Relaxed point defects in Be2Si2AsP3 (C2)

Each is one defect in a periodic cell, named by the atoms that it adds and removes. Nearby atoms may have rearranged, and its site needn't be the most stable one. Unless it was free, the lattice is the bulk crystal's, which may come from another functional.

One interstitial Cu atom (As6Be12CuP18Si12, charge -1), relaxed in r2SCAN:
49
Lattice="3.4532 -7.7517 4.6257 3.4532 7.7517 4.6257 -4.613 0 9.2611" pbc="T T T"
P 1.13 -1.332 3.53
P 1.107 3.812 3.553
Be -0.498 0.016 4.012
As 3.464 -3.808 4.648
As 3.424 6.498 4.683
Be 1.685 -2.58 5.224
Be 1.669 2.563 5.23
P 0.024 1.238 5.743
Si 4.016 -5.25 6.428
Si 4.027 -0.112 6.374
Si 4.024 5.06 6.435
P 2.3 -6.585 6.936
P 2.3 -1.42 6.942
P 2.298 3.732 6.942
Si 0.578 -5.249 7.447
Si 0.571 5.065 7.444
Si 0.569 -0.113 7.503
P 4.574 1.236 8.134
P -1.18 -1.34 8.151
P -1.172 3.836 8.158
Be 2.929 2.566 8.647
Be 2.915 -2.583 8.651
Be -2.826 0.041 8.743
As 1.133 -3.809 9.228
As 1.137 1.339 9.242
As 1.182 6.502 9.193
Be -0.639 -2.585 9.862
Be 5.101 0.01 9.856
Be -0.629 2.558 9.858
P 3.471 -1.331 10.344
P 3.487 3.824 10.328
P -2.286 1.276 10.4
Si 1.752 -5.204 11.008
Si 1.724 -0.07 11.002
Si 1.687 5.072 11.026
P -0.005 -6.485 11.57
P -0.007 -1.403 11.571
P -0.012 3.69 11.574
Cu -0.005 6.71 11.561
Si -1.768 -5.205 12.129
Si -1.739 -0.068 12.132
Si -1.712 5.074 12.117
P 2.273 1.278 12.734
Be 0.626 -2.587 13.276
Be 0.614 2.558 13.282
As -1.15 1.34 13.896
Be 2.812 0.046 14.387
P 1.173 -1.339 14.99
P 1.159 3.837 14.984

One interstitial Cu atom (As16Be32CuP48Si32, charge +1), relaxed in r2SCAN:
129
Lattice="-13.8258 0 4.6403 -9.2128 -10.3356 -4.6208 9.2128 -10.3356 4.6208" pbc="T T T"
Si -8.637 -7.838 -2.858
P -10.368 -9.159 -2.31
Si -6.337 -10.415 -1.763
Si -12.098 -7.82 -1.763
Si -6.375 -5.303 -1.75
P -2.331 -14.25 -1.1
P -8.091 -11.672 -1.096
P -13.848 -9.083 -1.089
P -2.327 -9.091 -1.104
P -8.122 -6.531 -1.086
P -2.323 -3.927 -1.112
Be -3.99 -12.921 -0.6
Be -9.747 -10.339 -0.598
Be -3.989 -7.774 -0.589
Be -3.974 -2.507 -0.52
As 0.001 -16.734 0.012
As -5.761 -14.157 0.006
As -11.52 -11.569 0.018
As -0.001 -11.572 0.005
As -17.281 -9.001 0.018
As -5.763 -8.999 0.011
As -11.52 -6.408 0.015
As -0.006 -6.398 -0.003
As -5.793 -3.839 0.027
As -0.004 -1.237 0.005
Be -1.776 -20.664 0.598
Be -7.548 -18.081 0.605
Be -13.299 -15.505 0.614
Be -1.782 -15.499 0.601
Be -19.062 -12.918 0.615
Be -7.539 -12.924 0.605
Be -13.304 -10.337 0.615
Be -1.782 -10.336 0.605
Be -19.065 -7.772 0.601
Be -7.538 -7.765 0.615
Be -13.292 -5.164 0.607
Be -1.793 -5.179 0.612
P -3.428 -16.836 1.107
P -9.19 -14.258 1.108
P -14.945 -11.679 1.116
P -3.427 -11.674 1.108
P -20.709 -9.097 1.123
P -9.185 -9.092 1.111
P -14.909 -6.544 1.103
P -3.43 -6.515 1.108
P -9.189 -3.921 1.114
P -3.42 -1.313 1.145
Si -5.178 -15.57 1.772
Si -10.942 -12.998 1.771
Si 0.572 -12.978 1.778
Si -16.693 -10.415 1.785
Si -5.171 -10.408 1.78
Si -10.929 -7.821 1.785
Si 0.572 -7.81 1.771
Si -16.651 -5.306 1.767
Si -5.162 -5.256 1.797
Si -10.936 -2.651 1.78
Si 0.585 -2.657 1.77
Si -5.191 -0.061 1.784
P -6.906 -16.908 2.318
P -12.669 -14.324 2.327
P -1.148 -14.322 2.314
P -18.428 -11.741 2.327
P -6.906 -11.742 2.315
P 4.608 -11.644 2.315
P -12.658 -9.161 2.324
P -1.149 -9.154 2.314
P -18.426 -6.61 2.324
P -6.91 -6.569 2.315
P -12.668 -3.986 2.32
P -1.15 -3.989 2.308
P -6.911 -1.405 2.321
Si -8.659 -15.6 2.84
Si -14.404 -12.993 2.873
Si -2.882 -12.987 2.862
Si -8.628 -10.4 2.862
Si 2.835 -10.368 2.869
Si -14.392 -7.843 2.88
Si -2.882 -7.829 2.864
Si -8.641 -5.235 2.87
Si 2.875 -5.238 2.853
Si -2.874 -2.661 2.878
Si -14.391 -2.644 2.865
Si -8.65 -0.074 2.862
P -10.396 -16.846 3.529
P -4.633 -14.251 3.527
P 1.115 -11.66 3.526
P -10.402 -11.647 3.507
P -4.638 -9.08 3.529
P 6.893 -9.067 3.524
P -10.396 -6.494 3.535
P 1.121 -6.495 3.523
P -4.633 -3.914 3.532
P -10.399 -1.331 3.533
Be -6.302 -18.105 4.021
Be -12.048 -15.517 4.024
Be -0.544 -15.501 4.029
Be -6.28 -12.908 4.027
Be -12.062 -10.333 4.041
Be -0.547 -10.332 4.029
Be -6.294 -7.747 4.029
Be 5.224 -7.744 4.019
Be -12.057 -5.166 4.035
Be -0.542 -5.173 4.022
Be -6.3 -2.591 4.033
As -8.037 -14.187 4.616
As -2.312 -11.572 4.636
As -8.069 -8.975 4.635
As 3.451 -8.973 4.638
As -2.311 -6.408 4.634
As -8.071 -3.821 4.644
Be -9.861 -12.853 5.166
Be 1.651 -12.901 5.23
Be -4.086 -10.33 5.228
Be -9.851 -7.743 5.239
P -5.731 -11.671 5.736
P -11.505 -9.074 5.74
P 0.025 -9.087 5.732
P -5.733 -6.501 5.737
P -11.494 -3.92 5.741
P -11.502 -14.269 5.753
Si -7.445 -10.37 6.398
Si -1.728 -7.829 6.395
Si -7.481 -5.237 6.409
P -3.459 -9.154 6.941
P -9.215 -6.566 6.948
Cu -9.203 -13.985 6.954
Si -5.18 -7.811 7.491
Be -2.845 -10.337 8.652

One interstitial Cu atom (As16Be32CuP48Si32, atomic moments summing to 0.3 μB), relaxed in r2SCAN:
129
Lattice="-13.8258 0 4.6403 -9.2128 -10.3356 -4.6208 9.2128 -10.3356 4.6208" pbc="T T T"
Si -8.637 -7.826 -2.842
P -10.369 -9.152 -2.309
Si -6.334 -10.403 -1.765
Si -12.098 -7.816 -1.758
Si -6.344 -5.282 -1.762
P -2.328 -14.246 -1.1
P -8.088 -11.664 -1.096
P -13.853 -9.076 -1.089
P -2.324 -9.083 -1.106
P -8.115 -6.519 -1.075
P -2.322 -3.919 -1.109
Be -3.99 -12.917 -0.602
Be -9.748 -10.331 -0.598
Be -3.989 -7.774 -0.592
Be -3.977 -2.523 -0.517
As 0.007 -16.729 0.017
As -5.761 -14.155 0.006
As -11.52 -11.561 0.017
As 0.001 -11.564 0.004
As -17.279 -8.995 0.016
As -5.762 -8.991 0.013
As -11.523 -6.395 0.013
As -0.011 -6.394 -0.004
As -5.787 -3.84 0.042
As -0.006 -1.23 0.003
Be -1.777 -20.657 0.601
Be -13.295 -15.496 0.618
Be -1.778 -15.495 0.604
Be -19.06 -12.917 0.614
Be -7.541 -12.919 0.604
Be -13.303 -10.329 0.613
Be -1.782 -10.332 0.601
Be -19.066 -7.773 0.607
Be -7.54 -7.757 0.616
Be -1.794 -5.17 0.608
P -3.426 -16.835 1.107
P -9.191 -14.253 1.102
P -14.945 -11.672 1.117
P -3.428 -11.67 1.108
P -20.715 -9.09 1.124
P -9.181 -9.083 1.105
P -14.919 -6.523 1.105
P -3.436 -6.51 1.11
P -9.184 -3.919 1.111
P -3.42 -1.311 1.144
Si -5.178 -15.568 1.775
Si -10.94 -12.991 1.77
Si 0.578 -12.986 1.763
Si -16.695 -10.407 1.786
Si -5.18 -10.405 1.781
Si -10.93 -7.818 1.776
Si 0.572 -7.811 1.764
Si -16.691 -5.29 1.777
Si -5.18 -5.253 1.808
Si -10.931 -2.653 1.776
Si 0.583 -2.649 1.768
Si -5.19 -0.059 1.784
P -6.905 -16.908 2.311
P -12.666 -14.316 2.331
P -1.147 -14.317 2.315
P -18.428 -11.736 2.325
P -6.908 -11.739 2.314
P -12.658 -9.153 2.324
P -1.151 -9.15 2.312
P -18.428 -6.622 2.327
P -6.91 -6.578 2.326
P -12.668 -3.978 2.318
P -1.15 -3.981 2.306
P -6.908 -1.405 2.319
Si -8.648 -15.587 2.835
Si -14.402 -12.986 2.875
Si -2.883 -12.988 2.863
Si -8.629 -10.392 2.852
Si 2.844 -10.377 2.857
Si -14.393 -7.83 2.87
Si -2.887 -7.825 2.865
Si -8.641 -5.239 2.863
Si 2.876 -5.234 2.851
Si -2.879 -2.657 2.881
Si -14.398 -2.648 2.873
Si -8.644 -0.072 2.861
P -10.391 -16.84 3.532
P -4.636 -14.246 3.527
P 1.118 -11.667 3.521
P -10.398 -11.641 3.504
P -4.64 -9.08 3.531
P 6.892 -9.066 3.524
P -10.398 -6.495 3.532
P 1.121 -6.492 3.519
P -4.635 -3.911 3.539
P -10.397 -1.328 3.532
Be -6.3 -18.093 4.024
Be -12.047 -15.508 4.03
Be -0.543 -15.501 4.029
Be -6.278 -12.904 4.02
Be -12.06 -10.328 4.036
Be -0.542 -10.334 4.025
Be -6.293 -7.748 4.035
Be 5.224 -7.744 4.019
Be -12.06 -5.164 4.031
Be -0.544 -5.167 4.019
Be -6.299 -2.586 4.033
As -8.031 -14.175 4.6
As -2.31 -11.57 4.635
As -8.064 -8.976 4.634
As 3.452 -8.98 4.631
As -2.31 -6.403 4.635
As -8.069 -3.823 4.64
Be -4.083 -15.495 5.228
Be -9.861 -12.86 5.159
Be 1.656 -12.907 5.231
Be -4.085 -10.328 5.23
Be -9.848 -7.743 5.236
Be 1.669 -7.746 5.221
P -11.495 -14.26 5.746
P -5.731 -11.669 5.738
P -11.502 -9.073 5.737
P 0.027 -9.087 5.73
P -5.728 -6.498 5.743
P -11.496 -3.918 5.739
Si -7.456 -10.373 6.403
Si -1.723 -7.823 6.397
Si -7.48 -5.235 6.409
Cu -9.204 -13.978 6.945
P -3.455 -9.149 6.943
P -9.214 -6.565 6.947
P -9.213 -11.65 6.952
Si -5.179 -7.809 7.5
Be -2.846 -10.333 8.655
